Relaxed structures from a DFT study of the reaction Si2H6(g) → SiH3* + SiH3* (dissociative adsorption) at the two atoms of the upper terrace's last dimer (bare Si and bare Si) on otherwise H-covered Si(001)-2×1 with rebonded SB steps

They can include metastable forms and reference structures, such as a clean host or a free molecule. Learned potentials proposed many of the starting structures, and made any amorphous part.

A slab (H96Si206), relaxed in r2SCAN+rVV10 with the first 128 atoms held:
302
Lattice="15.3748 0 0 0 30.7495 0 0 0 27.5" pbc="T T F"
H 1.922 0.789 6
H 5.766 0.789 6
H 9.609 0.789 6
H 13.453 0.789 6
H 1.922 3.055 6
H 5.766 3.055 6
H 9.609 3.055 6
H 13.453 3.055 6
H 1.922 4.633 6
H 5.766 4.633 6
H 9.609 4.633 6
H 13.453 4.633 6
H 1.922 6.899 6
H 5.766 6.899 6
H 9.609 6.899 6
H 13.453 6.899 6
H 1.922 8.476 6
H 5.766 8.476 6
H 9.609 8.476 6
H 13.453 8.476 6
H 1.922 10.742 6
H 5.766 10.742 6
H 9.609 10.742 6
H 13.453 10.742 6
H 1.922 12.32 6
H 5.766 12.32 6
H 9.609 12.32 6
H 13.453 12.32 6
H 1.922 14.586 6
H 5.766 14.586 6
H 9.609 14.586 6
H 13.453 14.586 6
H 1.922 16.164 6
H 5.766 16.164 6
H 9.609 16.164 6
H 13.453 16.164 6
H 1.922 18.43 6
H 5.766 18.43 6
H 9.609 18.43 6
H 13.453 18.43 6
H 1.922 20.007 6
H 5.766 20.007 6
H 9.609 20.007 6
H 13.453 20.007 6
H 1.922 22.273 6
H 5.766 22.273 6
H 9.609 22.273 6
H 13.453 22.273 6
H 1.922 23.851 6
H 5.766 23.851 6
H 9.609 23.851 6
H 13.453 23.851 6
H 1.922 26.117 6
H 5.766 26.117 6
H 9.609 26.117 6
H 13.453 26.117 6
H 1.922 27.695 6
H 5.766 27.695 6
H 9.609 27.695 6
H 13.453 27.695 6
H 1.922 29.961 6
H 5.766 29.961 6
H 9.609 29.961 6
H 13.453 29.961 6
Si 1.922 1.922 6.968
Si 5.766 1.922 6.968
Si 9.609 1.922 6.968
Si 13.453 1.922 6.968
Si 1.922 5.766 6.968
Si 5.766 5.766 6.968
Si 9.609 5.766 6.968
Si 13.453 5.766 6.968
Si 1.922 9.609 6.968
Si 5.766 9.609 6.968
Si 9.609 9.609 6.968
Si 13.453 9.609 6.968
Si 1.922 13.453 6.968
Si 5.766 13.453 6.968
Si 9.609 13.453 6.968
Si 13.453 13.453 6.968
Si 1.922 17.297 6.968
Si 5.766 17.297 6.968
Si 9.609 17.297 6.968
Si 13.453 17.297 6.968
Si 1.922 21.14 6.968
Si 5.766 21.14 6.968
Si 9.609 21.14 6.968
Si 13.453 21.14 6.968
Si 1.922 24.984 6.968
Si 5.766 24.984 6.968
Si 9.609 24.984 6.968
Si 13.453 24.984 6.968
Si 1.922 28.828 6.968
Si 5.766 28.828 6.968
Si 9.609 28.828 6.968
Si 13.453 28.828 6.968
Si 0 1.922 8.327
Si 3.844 1.922 8.327
Si 7.687 1.922 8.327
Si 11.531 1.922 8.327
Si 0 5.766 8.327
Si 3.844 5.766 8.327
Si 7.687 5.766 8.327
Si 11.531 5.766 8.327
Si 0 9.609 8.327
Si 3.844 9.609 8.327
Si 7.687 9.609 8.327
Si 11.531 9.609 8.327
Si 0 13.453 8.327
Si 3.844 13.453 8.327
Si 7.687 13.453 8.327
Si 11.531 13.453 8.327
Si 0 17.297 8.327
Si 3.844 17.297 8.327
Si 7.687 17.297 8.327
Si 11.531 17.297 8.327
Si 0 21.14 8.327
Si 3.844 21.14 8.327
Si 7.687 21.14 8.327
Si 11.531 21.14 8.327
Si 0 24.984 8.327
Si 3.844 24.984 8.327
Si 7.687 24.984 8.327
Si 11.531 24.984 8.327
Si 0 28.828 8.327
Si 3.844 28.828 8.327
Si 7.687 28.828 8.327
Si 11.531 28.828 8.327
Si 0 3.844 9.63
Si 3.843 3.844 9.63
Si 7.687 3.844 9.63
Si 11.531 3.844 9.63
Si 3.863 11.526 9.616
Si 7.667 11.526 9.615
Si 11.551 11.526 9.615
Si 15.355 11.527 9.616
Si 3.863 26.91 9.615
Si 7.668 26.911 9.615
Si 11.551 26.911 9.615
Si 15.355 26.91 9.615
Si 3.868 15.38 9.669
Si 7.663 15.38 9.669
Si 11.556 15.38 9.669
Si 15.351 15.381 9.669
Si 3.876 19.218 9.711
Si 7.654 19.219 9.71
Si 11.565 19.219 9.71
Si 15.342 19.218 9.711
Si 3.869 23.056 9.669
Si 7.663 23.057 9.669
Si 11.556 23.056 9.669
Si 15.35 23.056 9.669
Si 3.846 7.718 9.794
Si 7.686 7.718 9.795
Si 11.533 7.718 9.795
Si 15.373 7.718 9.794
Si 3.846 30.719 9.794
Si 7.685 30.719 9.794
Si 11.533 30.719 9.794
Si 15.373 30.719 9.794
Si 1.922 3.844 10.944
Si 5.765 3.844 10.945
Si 9.609 3.844 10.944
Si 13.453 3.844 10.944
Si 1.922 11.497 10.87
Si 9.609 11.493 10.866
Si 1.922 26.94 10.869
Si 9.609 26.94 10.869
Si 5.766 11.579 10.958
Si 13.453 11.579 10.958
Si 1.922 15.38 10.954
Si 9.609 15.381 10.953
Si 1.922 19.218 11.007
Si 9.609 19.223 11.002
Si 1.922 23.055 10.953
Si 9.609 23.057 10.953
Si 5.766 26.857 10.958
Si 13.453 26.857 10.958
Si 5.765 15.428 11.072
Si 13.453 15.428 11.073
Si 5.765 23.009 11.073
Si 13.453 23.009 11.073
Si 1.922 7.757 11.234
Si 5.766 7.777 11.245
Si 9.609 7.757 11.235
Si 13.453 7.778 11.245
Si 5.765 19.219 11.174
Si 13.453 19.219 11.174
Si 1.922 30.679 11.234
Si 5.765 30.659 11.245
Si 9.609 30.679 11.234
Si 13.453 30.659 11.245
Si 1.922 13.393 12.163
Si 9.609 13.39 12.155
Si 1.922 25.043 12.161
Si 9.609 25.044 12.161
Si 5.765 13.471 12.337
Si 13.454 13.471 12.338
Si 1.922 17.268 12.306
Si 9.609 17.274 12.298
Si 1.922 21.167 12.304
Si 9.609 21.169 12.304
Si 5.765 24.967 12.338
Si 13.453 24.967 12.338
Si 1.922 2.01 12.428
Si 5.765 2.003 12.426
Si 9.609 2.01 12.429
Si 13.453 2.004 12.426
Si 1.922 5.677 12.429
Si 5.766 5.684 12.427
Si 9.609 5.677 12.428
Si 13.453 5.684 12.426
Si 1.922 9.848 12.526
Si 9.609 9.848 12.526
Si 1.922 28.588 12.525
Si 9.609 28.588 12.525
Si 5.765 9.879 12.559
Si 13.453 9.879 12.559
Si 5.765 17.272 12.556
Si 13.454 17.272 12.555
Si 5.765 21.165 12.556
Si 13.453 21.164 12.557
Si 5.766 28.557 12.559
Si 13.453 28.558 12.559
Si 3.845 2.638 13.641
Si 7.686 2.638 13.642
Si 11.533 2.638 13.642
Si 15.373 2.638 13.641
Si 3.845 5.049 13.642
Si 7.686 5.049 13.642
Si 11.533 5.049 13.642
Si 15.373 5.049 13.642
Si 0.061 13.132 13.569
Si 3.782 13.132 13.569
Si 7.752 13.132 13.559
Si 11.466 13.132 13.559
Si 0.063 25.303 13.567
Si 3.781 25.303 13.567
Si 7.75 25.304 13.567
Si 11.469 25.304 13.567
Si 0.023 10.634 13.737
Si 3.821 10.634 13.737
Si 7.711 10.635 13.737
Si 11.507 10.635 13.737
Si 0.024 27.802 13.736
Si 3.82 27.802 13.736
Si 7.711 27.802 13.736
Si 11.507 27.803 13.736
Si 0.115 17.18 13.806
Si 3.729 17.18 13.807
Si 7.806 17.185 13.797
Si 11.412 17.185 13.797
Si 0.116 21.256 13.805
Si 3.727 21.256 13.805
Si 7.803 21.257 13.804
Si 11.415 21.257 13.804
Si 0.713 15.067 14.9
Si 3.13 15.066 14.9
Si 8.398 15.071 14.901
Si 10.82 15.071 14.901
Si 0.712 23.37 14.901
Si 3.132 23.37 14.9
Si 8.399 23.371 14.9
Si 10.819 23.371 14.9
H -0.001 2.111 15.039
H 3.844 2.112 15.039
H 7.687 2.111 15.039
H 11.532 2.111 15.039
H -0.001 5.575 15.039
H 3.844 5.574 15.04
H 7.686 5.575 15.039
H 11.532 5.575 15.039
Si 0.714 19.218 14.982
Si 3.129 19.218 14.982
Si 8.402 19.219 14.982
Si 10.816 19.219 14.982
H 0.038 10.142 15.147
H 3.805 10.143 15.146
H 7.727 10.145 15.147
H 11.492 10.144 15.147
H 0.04 28.293 15.146
H 3.804 28.293 15.145
H 7.726 28.294 15.146
H 11.491 28.294 15.146
H 0.243 15.067 16.317
H 3.601 15.066 16.316
H 0.226 23.371 16.313
H 3.619 23.37 16.313
H 7.913 23.371 16.313
H 11.305 23.37 16.313
H 0.219 19.218 16.392
H 3.623 19.219 16.392
H 7.906 19.218 16.391
H 11.312 19.218 16.391
Si 7.603 15.091 17.1
Si 11.611 15.089 17.102
H 13.097 15.118 17.096
H 6.119 15.173 17.09
H 8.004 13.852 17.816
H 11.163 13.872 17.829
H 8.136 16.265 17.841
H 11.118 16.289 17.827

A slab (H96Si206), relaxed in r2SCAN+rVV10 with the first 128 atoms held:
302
Lattice="15.3748 0 0 0 30.7495 0 0 0 27.5" pbc="T T F"
H 1.922 0.789 6
H 5.766 0.789 6
H 9.609 0.789 6
H 13.453 0.789 6
H 1.922 3.055 6
H 5.766 3.055 6
H 9.609 3.055 6
H 13.453 3.055 6
H 1.922 4.633 6
H 5.766 4.633 6
H 9.609 4.633 6
H 13.453 4.633 6
H 1.922 6.899 6
H 5.766 6.899 6
H 9.609 6.899 6
H 13.453 6.899 6
H 1.922 8.476 6
H 5.766 8.476 6
H 9.609 8.476 6
H 13.453 8.476 6
H 1.922 10.742 6
H 5.766 10.742 6
H 9.609 10.742 6
H 13.453 10.742 6
H 1.922 12.32 6
H 5.766 12.32 6
H 9.609 12.32 6
H 13.453 12.32 6
H 1.922 14.586 6
H 5.766 14.586 6
H 9.609 14.586 6
H 13.453 14.586 6
H 1.922 16.164 6
H 5.766 16.164 6
H 9.609 16.164 6
H 13.453 16.164 6
H 1.922 18.43 6
H 5.766 18.43 6
H 9.609 18.43 6
H 13.453 18.43 6
H 1.922 20.007 6
H 5.766 20.007 6
H 9.609 20.007 6
H 13.453 20.007 6
H 1.922 22.273 6
H 5.766 22.273 6
H 9.609 22.273 6
H 13.453 22.273 6
H 1.922 23.851 6
H 5.766 23.851 6
H 9.609 23.851 6
H 13.453 23.851 6
H 1.922 26.117 6
H 5.766 26.117 6
H 9.609 26.117 6
H 13.453 26.117 6
H 1.922 27.695 6
H 5.766 27.695 6
H 9.609 27.695 6
H 13.453 27.695 6
H 1.922 29.961 6
H 5.766 29.961 6
H 9.609 29.961 6
H 13.453 29.961 6
Si 1.922 1.922 6.968
Si 5.766 1.922 6.968
Si 9.609 1.922 6.968
Si 13.453 1.922 6.968
Si 1.922 5.766 6.968
Si 5.766 5.766 6.968
Si 9.609 5.766 6.968
Si 13.453 5.766 6.968
Si 1.922 9.609 6.968
Si 5.766 9.609 6.968
Si 9.609 9.609 6.968
Si 13.453 9.609 6.968
Si 1.922 13.453 6.968
Si 5.766 13.453 6.968
Si 9.609 13.453 6.968
Si 13.453 13.453 6.968
Si 1.922 17.297 6.968
Si 5.766 17.297 6.968
Si 9.609 17.297 6.968
Si 13.453 17.297 6.968
Si 1.922 21.14 6.968
Si 5.766 21.14 6.968
Si 9.609 21.14 6.968
Si 13.453 21.14 6.968
Si 1.922 24.984 6.968
Si 5.766 24.984 6.968
Si 9.609 24.984 6.968
Si 13.453 24.984 6.968
Si 1.922 28.828 6.968
Si 5.766 28.828 6.968
Si 9.609 28.828 6.968
Si 13.453 28.828 6.968
Si 0 1.922 8.327
Si 3.844 1.922 8.327
Si 7.687 1.922 8.327
Si 11.531 1.922 8.327
Si 0 5.766 8.327
Si 3.844 5.766 8.327
Si 7.687 5.766 8.327
Si 11.531 5.766 8.327
Si 0 9.609 8.327
Si 3.844 9.609 8.327
Si 7.687 9.609 8.327
Si 11.531 9.609 8.327
Si 0 13.453 8.327
Si 3.844 13.453 8.327
Si 7.687 13.453 8.327
Si 11.531 13.453 8.327
Si 0 17.297 8.327
Si 3.844 17.297 8.327
Si 7.687 17.297 8.327
Si 11.531 17.297 8.327
Si 0 21.14 8.327
Si 3.844 21.14 8.327
Si 7.687 21.14 8.327
Si 11.531 21.14 8.327
Si 0 24.984 8.327
Si 3.844 24.984 8.327
Si 7.687 24.984 8.327
Si 11.531 24.984 8.327
Si 0 28.828 8.327
Si 3.844 28.828 8.327
Si 7.687 28.828 8.327
Si 11.531 28.828 8.327
Si 0 3.844 9.63
Si 3.844 3.844 9.63
Si 7.688 3.844 9.63
Si 11.531 3.844 9.63
Si 3.863 11.526 9.616
Si 7.667 11.526 9.615
Si 11.551 11.526 9.615
Si 15.355 11.526 9.616
Si 3.863 26.911 9.616
Si 7.668 26.911 9.616
Si 11.551 26.911 9.616
Si 15.355 26.911 9.616
Si 3.868 15.38 9.669
Si 7.663 15.38 9.668
Si 11.556 15.38 9.669
Si 15.351 15.38 9.669
Si 3.876 19.218 9.711
Si 7.654 19.219 9.71
Si 11.565 19.219 9.71
Si 15.342 19.218 9.711
Si 3.869 23.056 9.669
Si 7.663 23.056 9.669
Si 11.556 23.056 9.669
Si 15.35 23.056 9.669
Si 3.846 7.718 9.795
Si 7.686 7.718 9.795
Si 11.533 7.718 9.795
Si 15.373 7.718 9.795
Si 3.846 30.719 9.794
Si 7.685 30.719 9.795
Si 11.533 30.719 9.795
Si 15.373 30.719 9.794
Si 1.922 3.844 10.944
Si 5.766 3.844 10.944
Si 9.609 3.843 10.944
Si 13.453 3.844 10.944
Si 1.922 11.498 10.87
Si 9.609 11.493 10.866
Si 1.922 26.94 10.869
Si 9.609 26.94 10.869
Si 5.766 11.579 10.958
Si 13.453 11.58 10.958
Si 1.922 15.381 10.955
Si 9.609 15.381 10.952
Si 1.922 19.218 11.007
Si 9.609 19.222 11.003
Si 1.922 23.056 10.953
Si 9.609 23.057 10.953
Si 5.766 26.857 10.958
Si 13.453 26.857 10.958
Si 5.766 15.429 11.072
Si 13.453 15.428 11.073
Si 5.766 23.009 11.073
Si 13.453 23.009 11.073
Si 1.922 7.758 11.234
Si 5.766 7.778 11.245
Si 9.609 7.757 11.235
Si 13.453 7.777 11.245
Si 5.766 19.219 11.174
Si 13.453 19.219 11.174
Si 1.922 30.679 11.234
Si 5.766 30.659 11.245
Si 9.609 30.679 11.234
Si 13.453 30.659 11.245
Si 1.922 13.394 12.164
Si 9.61 13.391 12.155
Si 1.922 25.043 12.161
Si 9.609 25.044 12.161
Si 5.765 13.471 12.337
Si 13.454 13.471 12.338
Si 1.922 17.269 12.306
Si 9.609 17.273 12.298
Si 1.922 21.168 12.304
Si 9.609 21.169 12.304
Si 5.766 24.967 12.338
Si 13.453 24.967 12.338
Si 1.922 2.01 12.428
Si 5.766 2.003 12.426
Si 9.609 2.01 12.428
Si 13.453 2.003 12.426
Si 1.922 5.678 12.428
Si 5.766 5.684 12.426
Si 9.609 5.677 12.428
Si 13.453 5.684 12.426
Si 1.922 9.849 12.526
Si 9.609 9.848 12.526
Si 1.922 28.588 12.525
Si 9.609 28.588 12.525
Si 5.766 9.879 12.56
Si 13.453 9.879 12.559
Si 5.765 17.273 12.556
Si 13.454 17.273 12.555
Si 5.766 21.165 12.556
Si 13.453 21.165 12.556
Si 5.766 28.557 12.559
Si 13.453 28.557 12.559
Si -0.001 2.638 13.642
Si 3.845 2.638 13.642
Si 7.686 2.638 13.642
Si 11.533 2.638 13.642
Si -0.002 5.049 13.642
Si 3.845 5.049 13.642
Si 7.686 5.049 13.642
Si 11.533 5.049 13.642
Si 0.061 13.133 13.57
Si 3.783 13.134 13.569
Si 7.753 13.133 13.558
Si 11.466 13.132 13.559
Si 0.062 25.303 13.567
Si 3.781 25.303 13.567
Si 7.75 25.303 13.567
Si 11.469 25.303 13.567
Si 0.023 10.634 13.737
Si 3.821 10.635 13.737
Si 7.711 10.636 13.738
Si 11.508 10.635 13.736
Si 0.024 27.802 13.736
Si 3.82 27.802 13.736
Si 7.711 27.802 13.737
Si 11.507 27.802 13.736
Si 0.114 17.181 13.806
Si 3.729 17.182 13.806
Si 7.806 17.185 13.798
Si 11.412 17.185 13.795
Si 0.115 21.256 13.804
Si 3.728 21.256 13.804
Si 7.803 21.256 13.804
Si 11.415 21.256 13.804
Si 0.714 15.068 14.9
Si 3.132 15.068 14.899
Si 8.398 15.069 14.902
Si 10.821 15.071 14.902
Si 0.711 23.37 14.901
Si 3.132 23.37 14.901
Si 8.399 23.37 14.901
Si 10.82 23.37 14.901
H -0.001 2.112 15.039
H 3.844 2.112 15.039
H 7.687 2.112 15.039
H 11.532 2.112 15.039
H -0.001 5.575 15.039
H 3.844 5.575 15.039
H 7.687 5.575 15.039
H 11.532 5.575 15.039
Si 0.714 19.219 14.981
Si 3.129 19.22 14.982
Si 8.402 19.219 14.982
Si 10.817 19.218 14.982
H 0.039 10.142 15.147
H 3.805 10.144 15.147
H 7.727 10.148 15.148
H 11.491 10.144 15.146
H 0.04 28.293 15.146
H 3.804 28.293 15.146
H 7.727 28.293 15.146
H 11.492 28.293 15.146
H 0.247 15.069 16.318
H 3.601 15.067 16.316
H 0.227 23.369 16.314
H 3.616 23.369 16.314
H 7.915 23.37 16.314
H 11.304 23.37 16.314
H 0.222 19.221 16.392
H 3.62 19.221 16.392
H 7.906 19.218 16.391
H 11.312 19.217 16.391
H 6.126 15.126 17.107
Si 7.611 15.069 17.104
Si 11.629 15.108 17.097
H 13.116 15.118 17.08
H 8.044 13.837 17.813
H 11.17 13.911 17.847
H 8.133 16.251 17.84
H 11.156 16.326 17.807
